Relaxed structures: P42/mnm MgF2(110) on Fdd2 Ag2O3(110)

3 cells of MgF2(110) on 2 of Ag2O3(110), with [1-1-1] along [001]; the film is strained by +2.7% and −0.5% in the plane and +0.0% along its normal. The learned potential PET-MAD placed the film on the substrate, for up to three pairs of terminations. DFT then relaxed up to 6 Å on each side of the interface, with the rest of the substrate held and the rest of the film rigid, and the same atoms of each slab alone.

The interface (48 Ag, 72 F, 36 Mg and 72 O atoms), relaxed in r2SCAN+rVV10:
228
Lattice="-7.2418 0 0 -3.6209 -8.3094 0 0 0 57.6" pbc="T T F"
O -7.563 -5.618 6.615
O -3.942 -5.618 6.615
Ag -9.347 -5.801 7.328
Ag -5.726 -5.801 7.328
O -5.886 -3.461 7.922
O -2.265 -3.461 7.922
O -8.676 -7.739 8.101
O -5.055 -7.739 8.101
Ag -5.645 -1.413 8.168
Ag -2.024 -1.413 8.168
O -6.781 -5.815 9.25
O -3.16 -5.815 9.25
Ag -7.269 -3.881 9.304
Ag -3.648 -3.881 9.304
O -7.597 -1.893 9.432
O -3.976 -1.893 9.432
Ag -8.182 -7.089 9.952
Ag -4.561 -7.089 9.952
O -5.798 -0.147 10.663
O -2.177 -0.147 10.663
O -8.553 -4.221 10.764
O -4.932 -4.221 10.764
Ag -4.516 -1.455 11.367
Ag -0.895 -1.455 11.367
O -7.659 -6.625 11.899
O -4.038 -6.625 11.899
Ag -7.238 -4.664 12.145
Ag -3.617 -4.664 12.145
O -6.75 -2.695 12.195
O -3.129 -2.695 12.195
Ag -9.048 -7.157 13.305
Ag -5.427 -7.157 13.305
O -4.94 -0.817 13.255
O -1.319 -0.817 13.255
O -9.466 -5.199 13.535
O -5.845 -5.199 13.535
Ag -6.332 -2.068 14.064
Ag -2.712 -2.068 14.064
O -10.3 -7.562 14.758
O -6.679 -7.562 14.758
O -7.585 -3.407 14.758
O -3.964 -3.407 14.758
Ag -6.332 -4.747 15.453
Ag -2.712 -4.747 15.453
O -5.845 -1.615 15.982
O -2.224 -1.615 15.982
Ag -9.048 -7.967 16.212
Ag -5.427 -7.967 16.212
O -8.561 -5.997 16.262
O -4.94 -5.997 16.262
O -6.75 -4.12 17.322
O -3.129 -4.12 17.322
Ag -7.238 -2.15 17.372
Ag -3.617 -2.15 17.372
O -4.035 -0.193 17.602
O -0.414 -0.193 17.602
Ag -8.143 -5.371 18.13
Ag -4.522 -5.371 18.13
O -9.395 -6.71 18.825
O -5.774 -6.71 18.825
O -4.869 -2.555 18.825
O -1.248 -2.555 18.825
Ag -8.143 -8.05 19.519
Ag -4.522 -8.05 19.519
O -7.655 -4.918 20.048
O -4.035 -4.918 20.048
Ag -7.238 -2.96 20.278
Ag -3.617 -2.96 20.278
O -6.75 -0.991 20.328
O -3.129 -0.991 20.328
O -8.561 -7.423 21.388
O -4.94 -7.423 21.388
Ag -9.048 -5.453 21.438
Ag -5.427 -5.453 21.438
O -5.845 -3.495 21.668
O -2.224 -3.495 21.668
Ag -6.332 -0.364 22.197
Ag -2.712 -0.364 22.197
O -6.679 -5.858 22.891
O -3.058 -5.858 22.891
O -7.585 -1.704 22.891
O -3.964 -1.704 22.891
Ag -6.332 -3.043 23.586
Ag -2.712 -3.043 23.586
O -9.466 -8.221 24.114
O -5.845 -8.221 24.114
Ag -9.048 -6.263 24.345
Ag -5.427 -6.263 24.345
O -8.561 -4.294 24.394
O -4.94 -4.294 24.394
O -6.762 -2.425 25.467
O -3.107 -2.404 25.451
Ag -7.252 -0.455 25.512
Ag -3.605 -0.443 25.51
O -7.658 -6.796 25.72
O -4.032 -6.813 25.731
Ag -8.169 -3.663 26.276
Ag -4.481 -3.642 26.269
O -2.205 -5.014 26.931
O -5.724 -4.983 26.976
O -4.808 -0.824 27.001
O -1.272 -0.785 26.988
Ag -8.261 -6.431 27.594
Ag -4.485 -6.346 27.647
O -3.868 -3.167 28.182
O -7.693 -3.147 28.182
Ag -7.219 -1.202 28.421
O -6.794 -7.541 28.543
Ag -3.516 -1.213 28.461
O -10.455 -7.567 28.682
O -8.63 -5.76 29.508
O -4.799 -5.584 29.487
Ag -5.31 -3.565 29.513
Ag -1.695 -3.629 29.708
O -5.755 -1.658 29.65
Ag -6.707 -6.02 29.877
O -2.258 -1.719 29.91
Ag -3.064 -6.361 30.533
O -6.777 -4.253 30.672
O -2.707 -4.366 31.253
F -3.81 -8.079 32.079
F -5.041 -5.553 32.174
F -6.075 -2.535 32.181
F -6.377 -7.743 33.245
Mg -2.147 -4.11 33.233
F -1.565 -2.154 33.161
F -7.581 -4.983 33.251
Mg -5.732 -4.075 33.25
Mg -6.937 -1.278 33.256
F -5.056 -0.386 33.345
Mg -4.526 -6.871 33.429
F -9.884 -6.067 33.448
Mg -3.337 -1.347 33.444
F -3.891 -3.218 33.477
Mg -8.1 -6.84 33.554
F -3.959 -8.297 34.666
F -5.198 -5.483 34.685
F -6.409 -2.707 34.655
F -2.056 -4.074 35.31
F -8.072 -6.846 35.435
F -3.27 -1.274 35.375
Mg -3.905 -8.247 36.645
F -3.309 -6.317 36.617
Mg -5.118 -5.46 36.643
F -4.515 -3.54 36.632
Mg -6.33 -2.701 36.614
Mg -2.69 -2.709 36.628
F -5.72 -0.774 36.635
Mg -7.514 -8.243 36.703
F -5.696 -7.39 36.67
Mg -8.734 -5.444 36.657
F -6.917 -4.615 36.683
F -0.886 -1.849 36.678
F -8.132 -6.854 37.937
F -2.097 -4.084 37.937
F -3.304 -1.314 37.937
F -3.909 -8.239 38.624
F -5.116 -5.469 38.624
F -6.323 -2.699 38.624
F -6.333 -7.696 39.905
Mg -8.132 -6.852 39.902
Mg -4.511 -6.853 39.903
F -2.689 -6.009 39.901
F -7.54 -4.926 39.905
Mg -5.718 -4.083 39.903
Mg -2.098 -4.082 39.902
F -3.896 -3.239 39.901
F -1.505 -2.156 39.905
Mg -6.925 -1.314 39.903
Mg -3.304 -1.312 39.902
F -5.103 -0.469 39.901
F -3.907 -8.239 41.181
F -5.114 -5.469 41.181
F -6.321 -2.699 41.181
F -8.133 -6.854 41.868
F -2.098 -4.084 41.868
F -3.305 -1.314 41.868
Mg -7.528 -8.238 43.146
Mg -3.908 -8.237 43.146
F -5.706 -7.394 43.145
F -3.315 -6.311 43.149
Mg -8.735 -5.468 43.146
Mg -5.115 -5.467 43.146
F -6.913 -4.624 43.145
F -4.522 -3.541 43.149
Mg -6.322 -2.697 43.146
Mg -2.701 -2.699 43.146
F -0.878 -1.854 43.145
F -5.729 -0.772 43.149
F -8.132 -6.854 44.425
F -2.097 -4.084 44.425
F -3.304 -1.314 44.425
F -3.909 -8.239 45.112
F -5.116 -5.469 45.112
F -6.323 -2.699 45.112
F -6.325 -7.699 46.407
Mg -8.132 -6.853 46.438
Mg -4.511 -6.853 46.362
F -2.695 -6.008 46.407
F -7.532 -4.929 46.407
Mg -5.718 -4.083 46.362
Mg -2.097 -4.083 46.438
F -3.902 -3.238 46.407
F -1.497 -2.159 46.407
Mg -6.925 -1.313 46.362
Mg -3.304 -1.313 46.438
F -5.108 -0.468 46.407
F -3.91 -8.24 47.657
F -5.117 -5.47 47.657
F -6.324 -2.701 47.657
F -8.133 -6.851 48.41
F -2.098 -4.082 48.41
F -3.305 -1.312 48.41
Mg -3.909 -8.239 49.569
Mg -5.116 -5.469 49.569
Mg -6.323 -2.699 49.569
Mg -7.531 -8.236 49.811
F -5.65 -7.364 49.774
F -3.373 -6.344 49.775
Mg -8.738 -5.466 49.811
F -6.857 -4.594 49.774
F -4.58 -3.575 49.775
Mg -2.703 -2.696 49.811
F -0.822 -1.824 49.774
F -5.787 -0.805 49.775
F -8.135 -6.851 50.962
F -2.1 -4.082 50.962
F -3.307 -1.312 50.962

The strained slab of P42/mnm MgF2(110) alone (72 F and 36 Mg atoms), relaxed in r2SCAN+rVV10:
108
Lattice="-7.2418 0 0 -3.6209 -8.3094 0 0 0 32" pbc="T T F"
F -3.912 -8.227 6.567
F -5.119 -5.457 6.567
F -6.326 -2.687 6.567
Mg -4.515 -6.841 7.702
Mg -5.722 -4.071 7.702
Mg -6.929 -1.302 7.702
F -6.394 -7.717 7.758
F -2.635 -5.966 7.757
F -7.601 -4.947 7.759
F -3.842 -3.196 7.757
F -1.567 -2.178 7.758
F -5.049 -0.426 7.757
Mg -8.136 -6.841 7.95
Mg -2.101 -4.072 7.95
Mg -3.308 -1.302 7.95
F -3.91 -8.226 9.117
F -5.118 -5.456 9.117
F -6.324 -2.686 9.117
F -8.137 -6.842 9.866
F -2.102 -4.072 9.866
F -3.309 -1.303 9.866
Mg -3.911 -8.227 11.086
F -5.717 -7.38 11.124
F -3.312 -6.303 11.124
Mg -5.118 -5.457 11.086
F -6.924 -4.611 11.123
F -4.519 -3.533 11.124
Mg -6.325 -2.687 11.086
F -0.889 -1.841 11.123
F -5.726 -0.763 11.123
Mg -7.532 -8.227 11.159
Mg -8.739 -5.457 11.159
Mg -2.704 -2.687 11.159
F -8.135 -6.841 12.413
F -2.1 -4.072 12.413
F -3.307 -1.302 12.413
F -3.912 -8.226 13.099
F -5.119 -5.456 13.099
F -6.326 -2.687 13.099
F -6.336 -7.684 14.38
Mg -8.136 -6.84 14.378
Mg -4.514 -6.841 14.378
F -2.692 -5.996 14.377
F -7.543 -4.914 14.38
Mg -5.721 -4.071 14.378
Mg -2.101 -4.07 14.378
F -3.899 -3.226 14.377
F -1.508 -2.144 14.38
Mg -6.928 -1.301 14.378
Mg -3.308 -1.3 14.378
F -5.106 -0.457 14.377
F -3.91 -8.226 15.656
F -5.117 -5.456 15.656
F -6.324 -2.687 15.656
F -8.136 -6.841 16.343
F -2.101 -4.071 16.343
F -3.308 -1.302 16.343
Mg -7.532 -8.226 17.622
Mg -3.911 -8.225 17.622
F -5.71 -7.381 17.621
F -3.319 -6.299 17.624
Mg -8.739 -5.456 17.622
Mg -5.118 -5.455 17.622
F -6.917 -4.611 17.621
F -4.526 -3.529 17.624
Mg -6.325 -2.685 17.622
Mg -2.704 -2.686 17.622
F -0.882 -1.842 17.621
F -5.732 -0.759 17.624
F -8.135 -6.841 18.9
F -2.1 -4.072 18.9
F -3.307 -1.302 18.9
F -3.912 -8.226 19.587
F -5.119 -5.456 19.587
F -6.326 -2.687 19.587
Mg -4.514 -6.841 20.838
Mg -5.721 -4.071 20.838
Mg -6.928 -1.301 20.838
F -6.328 -7.687 20.883
Mg -8.135 -6.841 20.913
F -2.698 -5.995 20.883
F -7.535 -4.917 20.883
Mg -2.1 -4.071 20.913
F -3.905 -3.226 20.883
F -1.5 -2.147 20.883
Mg -3.307 -1.301 20.913
F -5.112 -0.456 20.883
F -3.913 -8.228 22.133
F -5.12 -5.458 22.133
F -6.327 -2.688 22.133
F -8.136 -6.839 22.885
F -2.101 -4.069 22.885
F -3.308 -1.299 22.885
Mg -3.912 -8.226 24.044
Mg -5.119 -5.456 24.044
Mg -6.326 -2.687 24.044
F -5.653 -7.351 24.249
F -6.86 -4.581 24.249
F -0.825 -1.812 24.249
Mg -7.534 -8.224 24.287
F -3.376 -6.332 24.25
Mg -8.741 -5.454 24.287
F -4.583 -3.562 24.25
Mg -2.706 -2.684 24.287
F -5.79 -0.792 24.25
F -8.138 -6.839 25.438
F -2.103 -4.069 25.438
F -3.31 -1.299 25.438
